Relaxed structures from a DFT study of the Σ15 (5-12)[11-2] symmetric tilt grain boundary in bcc Mo

They can include metastable forms and reference structures, such as a clean host or a free molecule. Learned potentials proposed many of the starting structures, and made any amorphous part.

One form of the boundary (Mo44), relaxed in r2SCAN:
{"group": "P2_1", "cell": {"a": 5.225, "b": 25.86, "c": 5.225, "beta": 95.22}, "sites": [["Mo", "2a", 0.0013, 0.2068, 0.6894], ["Mo", "2a", 0.0071, 0.0555, 0.0495], ["Mo", "2a", 0.0347, 0.9007, 0.4204], ["Mo", "2a", 0.052, 0.7529, 0.7857], ["Mo", "2a", 0.1016, 0.3568, 0.0446], ["Mo", "2a", 0.1295, 0.512, 0.4172], ["Mo", "2a", 0.1399, 0.1006, 0.518], ["Mo", "2a", 0.1701, 0.9449, 0.8865], ["Mo", "2a", 0.1737, 0.6614, 0.7896], ["Mo", "2a", 0.2149, 0.7929, 0.258], ["Mo", "2a", 0.2358, 0.3109, 0.5196], ["Mo", "2a", 0.2637, 0.4678, 0.8827], ["Mo", "2a", 0.2768, 0.1468, 0.992], ["Mo", "2a", 0.3012, 0.6223, 0.2533], ["Mo", "2a", 0.3029, 0.9895, 0.3522], ["Mo", "2a", 0.3411, 0.8342, 0.7194], ["Mo", "2a", 0.3759, 0.2623, 0.9758], ["Mo", "2a", 0.3969, 0.4229, 0.3495], ["Mo", "2a", 0.4337, 0.5788, 0.7143], ["Mo", "2a", 0.4366, 0.1981, 0.444], ["Mo", "2a", 0.4376, 0.0342, 0.8188], ["Mo", "2a", 0.4713, 0.8781, 0.184]]}

One form of the boundary (Mo44), relaxed in r2SCAN:
{"group": "P2_1", "cell": {"a": 5.225, "b": 25.859, "c": 5.225, "beta": 95.22}, "sites": [["Mo", "2a", 0.0012, 0.2262, 0.6893], ["Mo", "2a", 0.0069, 0.0749, 0.0495], ["Mo", "2a", 0.0345, 0.9201, 0.4204], ["Mo", "2a", 0.0518, 0.7723, 0.7857], ["Mo", "2a", 0.1018, 0.3762, 0.0446], ["Mo", "2a", 0.1297, 0.5314, 0.4172], ["Mo", "2a", 0.1397, 0.12, 0.518], ["Mo", "2a", 0.1699, 0.9643, 0.8865], ["Mo", "2a", 0.1738, 0.6807, 0.7896], ["Mo", "2a", 0.2148, 0.8123, 0.258], ["Mo", "2a", 0.236, 0.3302, 0.5196], ["Mo", "2a", 0.2639, 0.4871, 0.8826], ["Mo", "2a", 0.2766, 0.1662, 0.992], ["Mo", "2a", 0.3013, 0.6417, 0.2533], ["Mo", "2a", 0.3027, 0.0089, 0.3522], ["Mo", "2a", 0.341, 0.8536, 0.7195], ["Mo", "2a", 0.3761, 0.2816, 0.9757], ["Mo", "2a", 0.3971, 0.4422, 0.3495], ["Mo", "2a", 0.4339, 0.5981, 0.7143], ["Mo", "2a", 0.4365, 0.2175, 0.444], ["Mo", "2a", 0.4374, 0.0535, 0.8188], ["Mo", "2a", 0.4712, 0.8974, 0.184]]}

One form of the boundary (Mo44), relaxed in r2SCAN:
{"group": "P2_1", "cell": {"a": 5.225, "b": 25.82, "c": 5.225, "beta": 95.22}, "sites": [["Mo", "2a", 0.0166, 0.3566, 0.303], ["Mo", "2a", 0.027, 0.2081, 0.4374], ["Mo", "2a", 0.0503, 0.5105, 0.6713], ["Mo", "2a", 0.0746, 0.6712, 0.0334], ["Mo", "2a", 0.0845, 0.0562, 0.7978], ["Mo", "2a", 0.1148, 0.8983, 0.1612], ["Mo", "2a", 0.1421, 0.3057, 0.743], ["Mo", "2a", 0.1829, 0.4664, 0.1356], ["Mo", "2a", 0.2148, 0.6214, 0.5023], ["Mo", "2a", 0.2149, 0.0996, 0.2616], ["Mo", "2a", 0.2496, 0.9449, 0.6303], ["Mo", "2a", 0.2612, 0.7859, 0.9517], ["Mo", "2a", 0.2776, 0.2735, 0.1994], ["Mo", "2a", 0.3163, 0.4216, 0.6039], ["Mo", "2a", 0.3462, 0.5775, 0.9711], ["Mo", "2a", 0.3515, 0.144, 0.7284], ["Mo", "2a", 0.3831, 0.9887, 0.0973], ["Mo", "2a", 0.4077, 0.7336, 0.3615], ["Mo", "2a", 0.4202, 0.8355, 0.4573], ["Mo", "2a", 0.451, 0.3787, 0.0652], ["Mo", "2a", 0.4824, 0.533, 0.4368], ["Mo", "2a", 0.4955, 0.1849, 0.1917]]}

One form of the boundary (Mo96), relaxed in r2SCAN:
96
Lattice="3.8589 -3.5227 0 7.7178 7.0453 0 0 0 28.1234" pbc="T T T"
Mo 3.717 0.908 0.237
Mo 7.566 4.427 0.235
Mo 2.442 -1.923 0.819
Mo 6.271 1.598 0.81
Mo 8.825 2.328 1.336
Mo 4.997 -1.203 1.38
Mo 7.575 6.539 1.926
Mo 3.721 3.026 1.953
Mo 2.464 0.203 2.449
Mo 6.239 3.692 2.484
Mo 8.89 4.551 3.142
Mo 4.94 0.888 3.188
Mo 7.508 1.564 3.661
Mo 3.857 -2.103 3.771
Mo 10.006 2.371 4.045
Mo 6.354 -1.096 4.17
Mo 4.93 2.976 4.967
Mo 2.689 -0.131 5.124
Mo 7.457 3.645 5.143
Mo 7.955 6.239 5.8
Mo 5.181 -1.607 6.323
Mo 9.093 1.803 6.382
Mo 6.503 1.118 6.567
Mo 2.622 -2.345 6.729
Mo 3.981 0.557 7.319
Mo 7.866 4.035 7.586
Mo 5.297 3.264 7.918
Mo 1.44 -0.189 8.011
Mo 6.586 -0.88 8.49
Mo 10.443 2.642 8.597
Mo 3.987 -1.601 9.103
Mo 7.857 1.883 9.134
Mo 5.303 1.202 9.629
Mo 9.168 4.736 9.721
Mo 2.722 0.514 10.24
Mo 6.556 4.013 10.3
Mo 4.007 3.318 10.813
Mo 7.868 6.843 10.852
Mo 5.296 -0.901 11.391
Mo 9.141 2.616 11.435
Mo 2.729 -1.602 11.996
Mo 6.575 1.908 11.984
Mo 4.014 1.211 12.539
Mo 7.864 4.733 12.573
Mo 1.439 0.503 13.137
Mo 5.291 4.024 13.147
Mo 6.584 -0.201 13.695
Mo 10.438 3.325 13.705
Mo 4.01 -0.904 14.297
Mo 7.859 2.615 14.299
Mo 5.305 1.924 14.872
Mo 9.134 5.446 14.88
Mo 2.752 1.194 15.398
Mo 6.58 4.725 15.442
Mo 4.002 -3.017 15.987
Mo 7.855 0.497 16.015
Mo 5.338 -0.169 16.546
Mo 9.113 3.319 16.51
Mo 2.687 -1.029 17.204
Mo 6.637 2.634 17.25
Mo 4.069 1.959 17.722
Mo 7.72 5.626 17.833
Mo 1.57 1.152 18.106
Mo 5.223 4.619 18.231
Mo 6.647 0.547 19.028
Mo 4.12 -0.123 19.205
Mo 8.888 3.653 19.185
Mo 3.622 -2.716 19.861
Mo 2.484 1.72 20.444
Mo 6.395 5.13 20.385
Mo 5.074 2.404 20.629
Mo 8.955 5.868 20.791
Mo 7.596 2.965 21.381
Mo 3.711 -0.513 21.647
Mo 6.28 0.259 21.979
Mo 10.136 3.712 22.072
Mo 4.991 4.403 22.552
Mo 1.134 0.88 22.659
Mo 3.719 1.639 23.195
Mo 7.589 5.123 23.165
Mo 6.273 2.321 23.691
Mo 2.408 -1.214 23.783
Mo 8.855 3.009 24.302
Mo 5.02 -0.49 24.362
Mo 3.709 -3.32 24.914
Mo 7.569 0.205 24.874
Mo 2.436 0.907 25.497
Mo 6.28 4.424 25.452
Mo 5.002 1.614 26.046
Mo 8.848 5.124 26.057
Mo 3.713 -1.211 26.634
Mo 7.562 2.312 26.601
Mo 6.285 -0.501 27.209
Mo 10.137 3.019 27.199
Mo 1.139 0.198 27.767
Mo 4.992 3.723 27.757

One form of the boundary (Mo86), relaxed in r2SCAN:
86
Lattice="3.8589 -3.5227 0 7.7178 7.0453 0 0 0 25.342" pbc="T T T"
Mo 7.062 3.356 0.131
Mo 3.208 -0.155 0.214
Mo 9.62 4.06 0.749
Mo 5.773 0.558 0.763
Mo 8.327 1.249 1.28
Mo 4.493 -2.263 1.361
Mo 3.211 1.957 1.944
Mo 7.04 5.471 1.873
Mo 1.908 -0.854 2.483
Mo 5.759 2.643 2.485
Mo 8.321 3.366 3.025
Mo 4.479 -0.153 3.088
Mo 7.055 0.53 3.635
Mo 10.911 4.079 3.613
Mo 5.72 4.765 4.122
Mo 1.921 1.236 4.261
Mo 8.358 5.515 4.732
Mo 4.476 1.923 4.886
Mo 7.016 2.617 5.307
Mo 3.186 -0.876 5.367
Mo 9.647 3.452 5.814
Mo 5.848 -0.155 5.865
Mo 4.438 4.036 6.54
Mo 4.481 -2.953 6.563
Mo 6.963 4.775 6.744
Mo 4.338 -0.498 7.827
Mo 8.406 2.85 7.947
Mo 5.765 2.172 8.021
Mo 1.833 -1.366 8.051
Mo 3.126 1.645 8.572
Mo 7.114 5.153 9.105
Mo 4.51 -2.672 9.41
Mo 8.384 0.791 9.434
Mo 5.805 0.169 9.911
Mo 9.681 3.727 10.078
Mo 3.199 -0.518 10.525
Mo 7.081 2.946 10.606
Mo 4.52 2.252 11.03
Mo 8.402 5.81 11.185
Mo 1.947 1.576 11.626
Mo 5.772 5.063 11.782
Mo 3.241 -2.657 12.296
Mo 7.078 0.849 12.274
Mo 4.514 0.167 12.802
Mo 8.368 3.678 12.885
Mo 1.957 -0.538 13.42
Mo 5.804 2.965 13.434
Mo 3.25 2.274 13.951
Mo 7.083 5.786 14.032
Mo 4.536 -1.948 14.544
Mo 8.365 1.566 14.615
Mo 5.817 0.88 15.156
Mo 9.669 4.377 15.154
Mo 3.255 0.156 15.696
Mo 7.098 3.676 15.759
Mo 0.666 -0.556 16.284
Mo 4.522 2.993 16.306
Mo 5.856 -1.242 16.793
Mo 9.656 2.287 16.932
Mo 3.219 -1.992 17.403
Mo 7.101 1.6 17.557
Mo 4.561 0.906 17.978
Mo 8.39 4.399 18.038
Mo 1.93 0.071 18.485
Mo 5.728 3.677 18.536
Mo 7.138 -0.513 19.211
Mo 7.096 6.475 19.234
Mo 4.613 -1.252 19.415
Mo 7.239 4.021 20.498
Mo 3.17 0.672 20.618
Mo 5.811 1.351 20.692
Mo 9.744 4.888 20.722
Mo 8.451 1.878 21.243
Mo 4.462 -1.631 21.776
Mo 3.192 2.732 22.105
Mo 7.067 6.194 22.081
Mo 5.772 3.354 22.582
Mo 1.896 -0.204 22.749
Mo 8.377 4.04 23.196
Mo 4.495 0.577 23.277
Mo 7.057 1.271 23.701
Mo 3.175 -2.287 23.856
Mo 9.63 1.946 24.297
Mo 5.805 -1.54 24.453
Mo 4.498 2.674 24.945
Mo 8.336 6.18 24.967

The cleaved cell (Mo44), relaxed in r2SCAN:
44
Lattice="3.8589 3.5227 0 -3.8589 3.5227 0 0 0 38.86" pbc="T T F"
Mo -1.167 4.781 7.149
Mo 0.232 0.551 7.657
Mo 1.522 3.291 8.132
Mo -1.089 2.619 8.621
Mo 0.17 5.425 9.196
Mo -2.437 4.728 9.822
Mo 2.725 4.009 10.384
Mo 0.14 3.314 10.959
Mo -2.399 2.612 11.539
Mo -1.114 5.448 12.111
Mo 0.184 1.214 12.694
Mo 1.463 4.026 13.26
Mo -1.108 3.312 13.835
Mo 0.17 6.137 14.408
Mo 1.475 1.911 14.978
Mo -1.118 1.209 15.56
Mo 0.211 4.032 16.118
Mo -2.41 3.303 16.698
Mo 2.754 2.653 17.303
Mo 0.154 1.851 17.768
Mo 1.538 4.755 18.552
Mo -1.036 4.086 18.798
Mo 1.197 2.427 19.991
Mo -0.037 6.622 20.211
Mo -1.489 3.653 21.166
Mo 1.092 4.468 21.533
Mo -0.192 1.568 22.171
Mo 2.396 2.317 22.732
Mo -2.783 3 23.301
Mo -0.171 3.719 23.9
Mo 2.38 4.421 24.448
Mo 1.102 1.595 25.021
Mo -0.193 5.831 25.596
Mo -1.47 3.016 26.16
Mo 1.092 3.73 26.748
Mo -0.195 0.896 27.32
Mo -1.512 5.124 27.899
Mo 1.07 5.818 28.475
Mo -0.23 3.015 29.034
Mo 2.374 3.713 29.663
Mo -2.741 4.428 30.236
Mo -0.131 5.104 30.723
Mo -1.415 2.361 31.203
Mo 1.03 3.071 31.711
